Relaxed structures from a DFT study of these cases:
- the reaction O-H* + MoO2Cl2 → O-MoO2Cl* + HCl at a full inhibitor layer of butylphosphonic acid (bound by BuPO3H2 + OH* → PC4H10O3* + H2O; 0.7 per nm²) on methylated amorphous SiO2 (a model of SiOCH), with 2.8 Si-CH3 and 1.4 OH per nm²
- the reaction [C4H9O3P]H* + MoO2Cl2 → [C4H9O3P]MoO2Cl* + HCl at a full inhibitor layer of butylphosphonic acid (bound by BuPO3H2 + OH* → PC4H10O3* + H2O; 0.7 per nm²) on methylated amorphous SiO2 (a model of SiOCH), with 2.8 Si-CH3 and 1.4 OH per nm²
- MoO2Cl2 adsorbed on a full inhibitor layer of butylphosphonic acid (bound by BuPO3H2 + OH* → PC4H10O3* + H2O; 0.7 per nm²) on methylated amorphous SiO2 (a model of SiOCH), with 2.8 Si-CH3 and 1.4 OH per nm²

They can include metastable forms and reference structures, such as a clean host or a free molecule. Learned potentials proposed many of the starting structures, and made any amorphous part.

A slab (C8Cl2H29MoO60PSi29), relaxed in r2SCAN+rVV10 with the first 34 atoms held:
130
Lattice="12.0481 0 0 -0.1842 12.0409 0 0 0 27.5" pbc="T T F"
H 6.495 8.504 6
H 1.397 2.37 6.221
H 5.891 4.253 6.189
H 11.44 11.547 6.235
O 0.269 11.591 6.618
O 0.771 2.226 6.933
O 8.161 3.645 7.092
H 10.633 4.226 7.212
Si 6.606 3.958 7.436
Si 6.571 8.685 7.449
Si 0.771 0.764 7.654
O 7.192 10.182 7.743
H 2.94 4.14 7.884
Si 9.444 3.98 8.027
O 5.941 2.668 8.148
O 7.549 7.546 8.092
O 5.076 8.57 8.086
O 2.237 0.405 8.21
O 6.488 5.182 8.481
O 9.145 0.083 8.704
O 11.695 0.874 8.784
O 9.067 5.368 8.81
O 3.884 10.753 8.875
O 9.703 2.679 8.951
Si 7.654 6.183 8.968
Si 7.948 10.878 9
Si 3.326 0.06 9.347
Si 10.2 1.178 9.301
Si 4.285 9.267 9.312
O 8.806 9.659 9.647
O 2.968 8.441 9.835
O 6.863 11.426 10.101
O 5.329 9.28 10.562
O 2.308 11.819 10.685
Si 3.018 4.3 9.331
O 3.011 5.894 9.473
O 4.471 1.165 9.663
Si 5.368 2.514 9.671
O 4.387 3.747 9.989
O 1.807 3.597 10.153
O 7.301 6.464 10.515
Si 2.85 7.025 10.586
O 6.534 2.621 10.815
O 10.336 1.096 10.902
Si 9.2 9.471 11.211
O 1.415 6.79 11.307
O 11.734 3.279 11.549
O 10.686 10.011 11.463
O 4.137 7.036 11.587
Si 1.308 3.323 11.672
O 9.015 7.96 11.72
Si 7.099 11.469 11.717
Si 10.47 2.353 11.912
O 9.041 3.165 11.861
Si 4.972 8.404 11.92
Si 7.583 2.411 12.039
Si 7.668 7.085 11.955
Si 2.004 0.297 12.128
O 7.953 0.848 12.055
O 8.184 10.353 12.096
O 1.964 1.93 12.218
O 0.312 11.834 12.327
O 6.411 7.973 12.517
O 1.713 4.573 12.652
Si 1.179 6.12 12.775
Si 11.447 10.588 12.76
O 5.876 11.282 12.755
O 3.984 9.256 12.871
O 7.97 5.95 13.036
O 0.299 9.354 13.268
O 2.735 11.62 13.255
O 10.759 1.821 13.402
O 11.729 6.107 13.392
O 7.086 2.748 13.544
H 9.228 3.922 13.739
O 1.955 7.179 13.752
O 10.402 11.224 13.853
Si 3.361 10.289 13.954
Si 1.146 8.482 14.348
Si 10.294 0.677 14.429
Si 5.97 11.256 14.426
O 9.155 4.287 14.63
Si 8.495 5.788 14.577
H 7.043 9.112 14.722
O 8.783 0.992 14.843
H 8.274 10.364 14.784
O 6.232 0.737 14.949
Si 7.387 1.87 14.926
O 9.707 6.836 14.881
O 2.265 9.518 14.882
H 3.279 3.527 15.009
Si 11.289 6.508 14.956
O 4.523 10.742 14.952
H 2.323 1.222 15.123
C 7.256 10.122 15.076
O 0.065 7.878 15.378
H 6.236 5.526 15.504
O 11.273 0.89 15.735
H 1.2 2.408 15.758
C 7.134 6.083 15.77
H 6.887 7.147 15.772
C 2.16 1.923 15.948
C 3.271 2.963 15.945
H 11.331 4.232 15.894
H 4.245 2.48 16.055
C 11.777 5.194 16.144
H 0.817 5.089 16.151
H 7.196 10.123 16.167
H 1.334 11.265 16.407
C 7.298 2.773 16.516
H 6.445 3.449 16.557
H 8.203 3.337 16.727
H 3.152 3.674 16.767
H 7.427 5.822 16.788
O 10.559 10.878 17.047
P 11.529 0.125 17.073
H 11.468 5.474 17.153
C 1.045 11.926 17.232
C 2.112 1.142 17.26
H 7.161 2.018 17.294
O 9.614 8.38 17.437
H 3.124 0.803 17.502
H 1.8 1.796 18.079
O 11.098 1.076 18.24
H 1.162 11.341 18.15
H 10.191 0.86 18.558
Mo 9.791 9.611 18.57
Cl 8.34 11.554 18.754
O 11.334 9.537 19.245
Cl 8.547 8.729 20.277

A slab (C8Cl2H29MoO60PSi29), relaxed in r2SCAN+rVV10 with the first 34 atoms held:
130
Lattice="12.0481 0 0 -0.1842 12.0409 0 0 0 27.5" pbc="T T F"
H 6.495 8.504 6
H 1.397 2.37 6.221
H 5.891 4.253 6.189
H 11.44 11.547 6.235
O 0.269 11.591 6.618
O 0.771 2.226 6.933
O 8.161 3.645 7.092
H 10.633 4.226 7.212
Si 6.606 3.958 7.436
Si 6.571 8.685 7.449
Si 0.771 0.764 7.654
O 7.192 10.182 7.743
H 2.94 4.14 7.884
Si 9.444 3.98 8.027
O 5.941 2.668 8.148
O 7.549 7.546 8.092
O 5.076 8.57 8.086
O 2.237 0.405 8.21
O 6.488 5.182 8.481
O 9.145 0.083 8.704
O 11.695 0.874 8.784
O 9.067 5.368 8.81
O 3.884 10.753 8.875
O 9.703 2.679 8.951
Si 7.654 6.183 8.968
Si 7.948 10.878 9
Si 3.326 0.06 9.347
Si 10.2 1.178 9.301
Si 4.285 9.267 9.312
O 8.806 9.659 9.647
O 2.968 8.441 9.835
O 6.863 11.426 10.101
O 5.329 9.28 10.562
O 2.308 11.819 10.685
Si 3.013 4.298 9.331
O 3.001 5.892 9.469
O 4.471 1.165 9.661
Si 5.363 2.516 9.666
O 4.385 3.75 9.988
O 1.806 3.586 10.148
O 7.31 6.461 10.517
Si 2.845 7.024 10.582
O 6.54 2.626 10.795
O 10.329 1.095 10.905
Si 9.202 9.483 11.214
O 1.405 6.795 11.295
O 11.734 3.271 11.542
O 10.681 10.026 11.492
O 4.137 7.027 11.577
Si 1.309 3.314 11.668
O 9.019 7.971 11.72
Si 7.094 11.473 11.713
Si 10.468 2.354 11.913
O 9.039 3.166 11.862
Si 4.971 8.396 11.914
Si 7.576 2.419 12.024
Si 7.677 7.09 11.954
Si 2.006 0.288 12.137
O 7.942 0.854 12.057
O 8.18 10.359 12.097
O 1.963 1.922 12.215
O 0.31 11.833 12.345
O 6.411 7.965 12.516
O 1.699 4.574 12.637
O 5.864 11.28 12.74
Si 1.159 6.117 12.759
Si 11.439 10.6 12.796
O 3.98 9.246 12.859
O 8.008 5.967 13.04
O 0.269 9.357 13.319
O 2.728 11.599 13.262
O 10.756 1.837 13.412
O 11.702 6.108 13.369
O 7.053 2.773 13.515
H 9.204 3.91 13.738
O 1.93 7.169 13.742
O 10.383 11.249 13.882
Si 3.359 10.266 13.956
Si 10.259 0.71 14.438
Si 1.136 8.467 14.368
Si 5.954 11.266 14.407
O 9.14 4.272 14.631
Si 8.497 5.779 14.587
H 7.055 9.14 14.705
H 8.273 10.405 14.726
O 8.738 1.028 14.817
O 6.197 0.749 14.918
Si 7.334 1.897 14.898
O 2.294 9.465 14.887
O 4.534 10.709 14.942
Si 11.31 6.455 14.955
O 9.72 6.799 14.964
C 7.267 10.153 15.051
H 6.207 5.541 15.428
O 0.067 7.832 15.4
C 7.099 6.088 15.734
H 6.858 7.153 15.721
O 11.139 0.899 15.817
H 11.408 4.143 15.788
H 0.872 5.008 16.079
C 11.832 5.103 16.079
H 7.222 10.157 16.143
O 0.403 10.985 16.182
C 7.204 2.811 16.476
H 6.342 3.477 16.479
H 1.295 10.908 16.605
H 8.1 3.377 16.716
H 7.338 5.818 16.763
H 9.799 10.47 16.799
O 2.065 2.697 16.905
P 11.53 12.006 16.929
H 11.529 5.317 17.107
H 7.024 2.07 17.258
H 8.985 0.731 17.505
C 10.164 11.099 17.62
O 0.403 0.775 17.953
Cl 2.792 11.462 17.968
C 9.045 11.969 18.207
Mo 2.28 1.718 18.258
H 8.143 11.354 18.286
H 10.581 10.419 18.37
Cl 4.485 2.147 18.757
H 8.256 2.253 19.446
H 10.474 1.104 19.521
C 9.552 0.519 19.575
O 1.578 2.459 19.595
H 7.475 0.834 20.139
C 8.415 1.389 20.095
H 9.563 11.742 20.277
H 8.63 1.763 21.096

A slab (C8Cl2H29MoO60PSi29), relaxed in r2SCAN+rVV10 with the first 34 atoms held:
130
Lattice="12.0481 0 0 -0.1842 12.0409 0 0 0 27.5" pbc="T T F"
H 6.495 8.504 6
H 1.397 2.37 6.221
H 5.891 4.253 6.189
H 11.44 11.547 6.235
O 0.269 11.591 6.618
O 0.771 2.226 6.933
O 8.161 3.645 7.092
H 10.633 4.226 7.212
Si 6.606 3.958 7.436
Si 6.571 8.685 7.449
Si 0.771 0.764 7.654
O 7.192 10.182 7.743
H 2.94 4.14 7.884
Si 9.444 3.98 8.027
O 5.941 2.668 8.148
O 7.549 7.546 8.092
O 5.076 8.57 8.086
O 2.237 0.405 8.21
O 6.488 5.182 8.481
O 9.145 0.083 8.704
O 11.695 0.874 8.784
O 9.067 5.368 8.81
O 3.884 10.753 8.875
O 9.703 2.679 8.951
Si 7.654 6.183 8.968
Si 7.948 10.878 9
Si 3.326 0.06 9.347
Si 10.2 1.178 9.301
Si 4.285 9.267 9.312
O 8.806 9.659 9.647
O 2.968 8.441 9.835
O 6.863 11.426 10.101
O 5.329 9.28 10.562
O 2.308 11.819 10.685
Si 3.02 4.3 9.331
O 3.019 5.895 9.47
O 4.473 1.164 9.662
Si 5.369 2.513 9.671
O 4.387 3.745 9.991
O 1.806 3.6 10.151
O 7.301 6.462 10.515
Si 2.852 7.024 10.584
O 6.535 2.619 10.815
O 10.338 1.098 10.902
Si 9.198 9.471 11.213
O 1.415 6.784 11.299
O 11.734 3.283 11.548
O 10.682 10.012 11.47
O 4.137 7.037 11.587
Si 1.309 3.324 11.67
O 9.014 7.959 11.72
Si 7.098 11.47 11.717
Si 10.47 2.355 11.912
O 9.041 3.166 11.859
Si 4.971 8.406 11.92
Si 7.584 2.41 12.038
Si 7.667 7.085 11.956
Si 2 0.296 12.127
O 7.958 0.847 12.054
O 8.179 10.35 12.098
O 1.962 1.929 12.215
O 0.309 11.831 12.327
O 6.411 7.974 12.516
O 1.718 4.572 12.65
Si 1.182 6.119 12.771
Si 11.444 10.588 12.768
O 5.873 11.291 12.755
O 3.986 9.26 12.873
O 7.965 5.952 13.039
O 0.293 9.352 13.277
O 2.73 11.619 13.255
O 10.761 1.823 13.401
O 11.733 6.105 13.386
O 7.09 2.745 13.544
H 9.206 3.925 13.735
O 1.959 7.182 13.743
O 10.403 11.227 13.865
Si 3.359 10.29 13.956
Si 10.299 0.683 14.435
Si 1.147 8.478 14.35
Si 5.966 11.262 14.425
O 9.149 4.29 14.627
Si 8.495 5.794 14.579
H 7.036 9.114 14.7
O 8.787 0.998 14.849
H 8.267 10.365 14.804
Si 7.39 1.874 14.929
O 9.714 6.836 14.874
O 2.266 9.515 14.884
O 6.234 0.741 14.953
H 3.303 3.633 14.95
Si 11.295 6.498 14.951
O 4.518 10.751 14.953
H 2.549 1.258 15.137
C 7.243 10.118 15.072
O 0.074 7.863 15.382
H 6.236 5.567 15.523
H 1.259 2.366 15.565
O 11.285 0.907 15.734
C 7.148 6.105 15.782
H 6.923 7.174 15.795
C 2.234 1.991 15.886
C 3.239 3.134 15.919
H 11.325 4.214 15.87
H 0.814 5.062 16.138
C 11.774 5.171 16.129
H 4.233 2.759 16.171
H 7.158 10.104 16.162
H 1.42 11.375 16.433
C 7.291 2.794 16.507
H 6.456 3.493 16.519
H 8.205 3.34 16.727
H 2.966 3.881 16.668
H 7.446 5.832 16.795
P 11.582 0.182 17.088
H 11.464 5.444 17.14
O 10.669 10.903 17.105
C 1.29 0.006 17.239
C 2.121 1.299 17.241
H 7.122 2.056 17.294
O 9.579 8.474 17.341
H 3.126 1.023 17.576
H 1.727 1.992 17.99
O 11.143 1.15 18.238
H 1.243 11.492 18.173
H 10.21 0.984 18.503
Mo 9.603 9.703 18.49
Cl 8.28 11.752 18.502
O 10.982 9.543 19.441
Cl 8 8.881 19.906

A slab (C8H29O58PSi29), relaxed in r2SCAN+rVV10 with the first 34 atoms held:
125
Lattice="12.0481 0 0 -0.1842 12.0409 0 0 0 25" pbc="T T F"
H 6.495 8.504 6
H 1.397 2.37 6.221
H 5.891 4.253 6.189
H 11.44 11.547 6.235
O 0.269 11.591 6.618
O 0.771 2.226 6.933
O 8.161 3.645 7.092
H 10.633 4.226 7.212
Si 6.606 3.958 7.436
Si 6.571 8.685 7.449
Si 0.771 0.764 7.654
O 7.192 10.182 7.744
H 2.94 4.14 7.884
Si 9.444 3.98 8.027
O 5.941 2.668 8.148
O 7.549 7.546 8.092
O 5.076 8.57 8.086
O 2.237 0.405 8.21
O 6.488 5.182 8.481
O 9.145 0.083 8.704
O 11.695 0.874 8.784
O 9.067 5.368 8.81
O 3.884 10.753 8.875
O 9.703 2.679 8.951
Si 7.654 6.183 8.968
Si 7.948 10.878 9.001
Si 3.326 0.06 9.347
Si 10.2 1.178 9.301
Si 4.285 9.267 9.312
O 8.806 9.659 9.647
O 2.968 8.441 9.835
O 6.863 11.426 10.101
O 5.329 9.28 10.562
O 2.308 11.819 10.685
Si 3.013 4.299 9.331
O 3.008 5.894 9.47
O 4.472 1.165 9.663
Si 5.365 2.516 9.669
O 4.382 3.747 9.989
O 1.802 3.597 10.152
O 7.309 6.464 10.517
Si 2.849 7.024 10.582
O 6.533 2.633 10.808
O 10.325 1.089 10.903
Si 9.204 9.483 11.213
O 1.41 6.792 11.296
O 11.729 3.263 11.545
O 10.682 10.031 11.483
O 4.138 7.033 11.582
Si 1.301 3.316 11.669
O 9.022 7.971 11.719
Si 7.092 11.469 11.716
Si 10.465 2.339 11.92
O 9.038 3.16 11.867
Si 4.973 8.4 11.918
Si 7.574 2.417 12.035
Si 7.678 7.092 11.953
Si 2.008 0.294 12.132
O 7.931 0.852 12.055
O 8.183 10.359 12.096
O 1.97 1.928 12.217
O 0.318 11.834 12.338
O 6.413 7.967 12.517
O 1.692 4.572 12.648
Si 1.163 6.12 12.76
Si 11.442 10.601 12.786
O 5.868 11.267 12.751
O 3.984 9.246 12.872
O 8.007 5.963 13.034
O 0.284 9.353 13.286
O 2.741 11.613 13.257
O 10.755 1.813 13.407
O 11.705 6.125 13.367
O 7.067 2.763 13.537
H 9.223 3.893 13.724
O 1.941 7.17 13.745
O 10.419 11.236 13.897
Si 3.36 10.279 13.957
Si 1.14 8.473 14.35
Si 5.967 11.249 14.42
Si 10.29 0.694 14.469
O 9.18 4.272 14.612
Si 8.508 5.764 14.574
H 8.268 10.345 14.68
O 8.75 0.987 14.802
H 7.017 9.115 14.804
O 6.205 0.738 14.93
Si 7.368 1.864 14.904
Si 11.304 6.481 14.948
O 2.267 9.502 14.882
H 3.214 3.324 14.99
O 9.713 6.802 14.959
O 4.526 10.722 14.955
H 1.904 1.212 15.054
C 7.275 10.142 15.07
H 6.254 5.397 15.447
O 0.067 7.855 15.386
H 4.181 2.039 15.716
C 7.103 6.021 15.728
H 6.783 7.064 15.681
O 11.207 0.969 15.782
C 3.289 2.654 15.849
H 11.415 4.172 15.792
C 2.047 1.783 15.977
H 1.164 2.417 16.082
H 0.885 5.051 16.054
C 11.843 5.133 16.075
H 7.315 10.218 16.159
H 0.93 11.102 16.38
C 7.286 2.745 16.509
H 6.365 3.318 16.617
H 3.428 3.267 16.745
H 8.139 3.397 16.676
H 7.372 5.806 16.762
H 3.093 0.287 17.102
H 11.554 5.353 17.105
P 11.382 0.316 17.221
C 2.136 0.819 17.157
C 0.848 11.794 17.225
H 7.281 1.967 17.276
O 10.158 11.374 17.547
H 2.146 1.387 18.091
H 0.957 11.186 18.128
O 11.404 1.592 18.186
H 10.587 1.64 18.695

A slab (C8H29O58PSi29), relaxed in r2SCAN+rVV10 with the first 34 atoms held:
125
Lattice="12.0481 0 0 -0.1842 12.0409 0 0 0 25" pbc="T T F"
H 6.495 8.504 6
H 1.397 2.37 6.221
H 5.891 4.253 6.189
H 11.44 11.547 6.236
O 0.269 11.591 6.618
O 0.771 2.226 6.933
O 8.161 3.645 7.092
H 10.633 4.226 7.212
Si 6.606 3.958 7.436
Si 6.571 8.685 7.449
Si 0.771 0.764 7.654
O 7.192 10.182 7.744
H 2.94 4.14 7.884
Si 9.444 3.98 8.027
O 5.941 2.668 8.148
O 7.549 7.546 8.092
O 5.076 8.57 8.086
O 2.237 0.405 8.21
O 6.488 5.182 8.481
O 9.145 0.083 8.704
O 11.695 0.874 8.784
O 9.067 5.368 8.81
O 3.884 10.753 8.875
O 9.703 2.679 8.951
Si 7.654 6.183 8.968
Si 7.948 10.878 9.001
Si 3.326 0.06 9.347
Si 10.2 1.178 9.301
Si 4.285 9.267 9.312
O 8.806 9.659 9.647
O 2.968 8.441 9.835
O 6.863 11.426 10.101
O 5.329 9.28 10.562
O 2.308 11.819 10.685
Si 3.027 4.29 9.319
O 3.069 5.889 9.429
O 4.48 1.155 9.657
Si 5.365 2.508 9.661
O 4.382 3.733 9.996
O 1.801 3.593 10.115
O 7.329 6.368 10.547
Si 2.878 7.009 10.541
O 6.548 2.629 10.77
O 10.355 1.102 10.906
O 1.416 6.752 11.201
Si 9.191 9.48 11.206
O 10.667 10.004 11.52
Si 1.343 3.289 11.642
O 11.77 3.27 11.565
O 4.143 7.029 11.569
O 9.026 7.945 11.624
O 9.062 3.199 11.715
Si 7.093 11.494 11.73
Si 10.467 2.386 11.899
Si 5.001 8.378 11.921
O 7.943 0.881 12.048
Si 7.627 2.464 11.963
Si 7.717 7.048 11.955
Si 1.982 0.271 12.134
O 8.157 10.347 12.096
O 1.995 1.901 12.171
O 0.289 11.808 12.322
O 6.445 7.93 12.49
O 1.802 4.554 12.585
Si 1.212 6.074 12.657
Si 11.394 10.62 12.821
O 5.899 11.319 12.821
O 4.075 9.193 12.964
O 8.143 6.078 13.177
O 2.707 11.487 13.177
O 11.758 5.992 13.27
O 10.669 1.893 13.421
O 0.166 9.359 13.434
O 7.149 2.886 13.45
O 1.933 7.177 13.632
H 10.113 8.393 13.946
O 10.336 11.304 13.867
H 8.487 9.046 14.044
Si 3.338 10.235 13.96
Si 1.087 8.385 14.347
Si 10.207 0.752 14.453
C 9.193 8.384 14.529
Si 5.848 11.444 14.484
Si 8.648 6.636 14.637
O 8.672 1.045 14.822
Si 7.337 2.015 14.829
O 6.09 0.974 14.886
Si 11.56 6.066 14.915
O 2.234 9.424 14.89
O 1.389 1.084 14.973
O 4.41 10.86 14.973
O 9.977 5.847 15.19
H 8.087 10.657 15.282
H 0.159 3.767 15.404
O 0.091 7.574 15.357
H 6.83 9.405 15.393
H 9.433 8.784 15.516
C 7.039 10.471 15.482
O 7.4 6.351 15.648
H 1.527 4.854 15.653
C 0.448 4.749 15.787
O 11.043 0.902 15.864
H 1.185 10.67 15.939
P 0.545 0.628 16.087
H 8.247 3.798 16.215
C 7.394 3.119 16.288
O 0.401 11.094 16.333
H 6.491 3.729 16.354
H 3.388 0.942 16.49
H 6.83 10.761 16.517
H 7.559 6.488 16.584
H 0.232 4.784 16.857
H 7.5 2.533 17.203
C 3.45 1.29 17.524
H 3.491 2.384 17.468
H 5.601 1.053 17.603
H 0.877 2.439 17.56
C 0.879 1.353 17.691
C 4.719 0.749 18.167
H 4.52 11.697 18.191
C 2.203 0.874 18.3
H 0.037 1.097 18.341
H 1.994 11.824 18.393
H 4.832 1.104 19.195
H 2.269 1.264 19.321

A slab (C8Cl2H29MoO60PSi29), relaxed in r2SCAN+rVV10 with the first 34 atoms held:
130
Lattice="12.0481 0 0 -0.1842 12.0409 0 0 0 27.5" pbc="T T F"
H 6.495 8.504 6
H 1.397 2.37 6.221
H 5.891 4.253 6.189
H 11.44 11.547 6.235
O 0.269 11.591 6.618
O 0.771 2.226 6.933
O 8.161 3.645 7.092
H 10.633 4.226 7.212
Si 6.606 3.958 7.436
Si 6.571 8.685 7.449
Si 0.771 0.764 7.654
O 7.192 10.182 7.743
H 2.94 4.14 7.884
Si 9.444 3.98 8.027
O 5.941 2.668 8.148
O 7.549 7.546 8.092
O 5.076 8.57 8.086
O 2.237 0.405 8.21
O 6.488 5.182 8.481
O 9.145 0.083 8.704
O 11.695 0.874 8.784
O 9.067 5.368 8.81
O 3.884 10.753 8.875
O 9.703 2.679 8.951
Si 7.654 6.183 8.968
Si 7.948 10.878 9
Si 3.326 0.06 9.347
Si 10.2 1.178 9.301
Si 4.285 9.267 9.312
O 8.806 9.659 9.647
O 2.968 8.441 9.835
O 6.863 11.426 10.101
O 5.329 9.28 10.562
O 2.308 11.819 10.685
Si 3.018 4.284 9.323
O 3.033 5.88 9.459
O 4.476 1.161 9.661
Si 5.362 2.515 9.659
O 4.381 3.741 9.995
O 1.808 3.547 10.114
O 7.324 6.385 10.542
Si 2.858 7.017 10.56
O 6.554 2.66 10.753
O 10.346 1.093 10.907
O 1.393 6.769 11.222
Si 9.2 9.497 11.208
O 10.682 10.004 11.519
Si 1.333 3.268 11.64
O 11.763 3.251 11.556
O 4.122 7.044 11.587
O 9.017 7.967 11.646
O 9.073 3.2 11.729
Si 7.092 11.505 11.731
Si 10.466 2.367 11.909
Si 7.706 7.068 11.944
Si 4.98 8.4 11.929
O 7.924 0.903 12.027
Si 7.624 2.486 11.951
Si 1.983 0.252 12.137
O 8.169 10.367 12.094
O 1.976 1.89 12.22
O 0.284 11.811 12.33
O 6.422 7.916 12.506
O 1.77 4.544 12.574
Si 1.176 6.063 12.665
Si 11.403 10.612 12.835
O 5.914 11.322 12.832
O 4.059 9.255 12.926
O 8.147 6.073 13.146
O 2.692 11.514 13.217
O 11.72 5.984 13.28
O 10.693 1.871 13.431
O 7.128 2.935 13.425
O 0.16 9.334 13.43
O 1.901 7.122 13.669
O 10.293 11.283 13.84
Si 3.321 10.24 13.995
H 10.005 8.501 14.116
H 8.328 9.029 14.097
Cl 4.578 4.863 14.247
Si 10.153 0.727 14.431
Si 1.101 8.384 14.356
Si 5.83 11.482 14.494
Si 8.628 6.619 14.615
C 9.04 8.397 14.613
O 8.61 1.057 14.722
O 6.026 1.032 14.835
Si 7.294 2.041 14.793
Si 11.536 6.093 14.926
O 2.291 9.335 14.873
O 4.409 10.878 14.978
O 9.947 5.864 15.193
H 8.083 10.73 15.342
O 0.048 7.612 15.362
H 0.084 3.804 15.469
O 4.945 7.801 15.471
O 0.804 11.565 15.47
H 1.493 4.861 15.647
O 7.377 6.251 15.629
H 9.152 8.758 15.636
H 6.786 9.539 15.597
C 7.032 10.599 15.564
Mo 5.527 6.246 15.737
C 0.417 4.786 15.815
O 10.9 0.84 15.891
H 8.214 3.806 16.24
C 7.407 3.077 16.299
H 3.523 2.955 16.424
H 6.472 3.6 16.506
H 11.257 9.769 16.471
P 11.801 11.861 16.455
H 6.845 11.001 16.565
H 2.883 0.57 16.732
H 0.238 4.847 16.891
O 10.932 10.584 16.877
H 1.101 2.35 16.987
H 4.824 2.075 17.222
H 7.597 2.433 17.161
C 3.797 2.422 17.339
O 5.062 5.794 17.303
C 2.855 1.254 17.584
C 1.422 1.717 17.82
C 0.437 0.556 18.003
H 3.774 3.136 18.166
H 3.19 0.684 18.457
H 11.57 0.867 18.513
H 0.702 11.802 18.604
H 1.388 2.35 18.713
H 5.768 4.893 18.812
Cl 6.385 4.282 19.772

A slab (C8ClH28MoO60PSi29), relaxed in r2SCAN+rVV10 with the first 34 atoms held:
128
Lattice="12.0481 0 0 -0.1842 12.0409 0 0 0 27.5" pbc="T T F"
H 6.495 8.504 6
H 1.397 2.37 6.221
H 5.891 4.253 6.189
H 11.44 11.547 6.235
O 0.269 11.591 6.618
O 0.771 2.226 6.933
O 8.161 3.645 7.092
H 10.633 4.226 7.212
Si 6.606 3.958 7.436
Si 6.571 8.685 7.449
Si 0.771 0.764 7.654
O 7.192 10.182 7.743
H 2.94 4.14 7.884
Si 9.444 3.98 8.027
O 5.941 2.668 8.148
O 7.549 7.546 8.092
O 5.076 8.57 8.086
O 2.237 0.405 8.21
O 6.488 5.182 8.481
O 9.145 0.083 8.704
O 11.695 0.874 8.784
O 9.067 5.368 8.81
O 3.884 10.753 8.875
O 9.703 2.679 8.951
Si 7.654 6.183 8.968
Si 7.948 10.878 9
Si 3.326 0.06 9.347
Si 10.2 1.178 9.301
Si 4.285 9.267 9.312
O 8.806 9.659 9.647
O 2.968 8.441 9.835
O 6.863 11.426 10.101
O 5.329 9.28 10.562
O 2.308 11.819 10.685
Si 3.017 4.284 9.323
O 3.031 5.88 9.458
O 4.476 1.161 9.66
Si 5.362 2.515 9.66
O 4.381 3.742 9.994
O 1.808 3.542 10.111
O 7.326 6.385 10.541
Si 2.858 7.017 10.559
O 6.551 2.659 10.757
O 10.344 1.091 10.906
O 1.392 6.769 11.218
Si 9.198 9.496 11.209
O 10.679 10.004 11.521
O 11.762 3.249 11.551
Si 1.332 3.266 11.637
O 4.124 7.043 11.584
O 9.016 7.966 11.648
O 9.072 3.199 11.723
Si 7.09 11.504 11.731
Si 10.464 2.367 11.907
Si 7.706 7.066 11.946
Si 4.98 8.399 11.93
O 7.92 0.903 12.03
Si 7.623 2.486 11.954
Si 1.98 0.25 12.137
O 8.167 10.367 12.094
O 1.973 1.888 12.218
O 0.28 11.81 12.327
O 6.422 7.917 12.503
O 1.768 4.544 12.568
Si 1.174 6.062 12.661
Si 11.402 10.612 12.837
O 5.909 11.32 12.829
O 4.056 9.255 12.923
O 8.142 6.068 13.147
O 2.688 11.51 13.215
O 11.717 5.981 13.274
O 10.69 1.871 13.429
O 7.135 2.938 13.43
O 0.155 9.334 13.433
O 1.899 7.12 13.666
O 10.293 11.284 13.845
Si 3.318 10.236 13.994
H 9.993 8.496 14.126
H 8.313 9.014 14.111
Cl 4.58 4.842 14.222
Si 10.153 0.73 14.432
Si 1.099 8.38 14.355
Si 5.826 11.482 14.49
Si 8.619 6.603 14.623
C 9.03 8.383 14.624
O 8.611 1.058 14.727
O 6.025 1.032 14.827
Si 7.294 2.041 14.795
Si 11.535 6.086 14.919
O 2.287 9.334 14.872
O 4.405 10.881 14.976
O 9.947 5.853 15.19
H 8.079 10.716 15.317
O 0.042 7.606 15.357
O 4.952 7.799 15.447
O 0.799 11.575 15.442
H 0.072 3.799 15.479
H 1.497 4.843 15.607
O 7.379 6.226 15.64
H 9.139 8.74 15.649
H 6.772 9.543 15.605
C 7.031 10.6 15.557
Mo 5.518 6.236 15.72
C 0.424 4.782 15.803
O 10.904 0.849 15.89
C 7.408 3.063 16.311
H 8.21 3.8 16.251
H 11.21 9.791 16.403
P 11.811 11.868 16.442
H 3.636 2.964 16.546
H 6.473 3.576 16.543
H 2.901 0.568 16.642
H 6.863 11.016 16.556
H 0.275 4.86 16.882
O 10.955 10.589 16.885
H 1.171 2.355 17.008
H 4.898 1.934 17.214
H 7.622 2.399 17.153
O 5.027 5.793 17.268
C 3.896 2.324 17.395
C 2.899 1.185 17.544
C 1.485 1.688 17.817
C 0.465 0.554 17.99
H 3.929 2.953 18.288
H 3.205 0.531 18.369
H 11.607 0.89 18.502
H 0.707 11.785 18.589
H 1.485 2.294 18.729
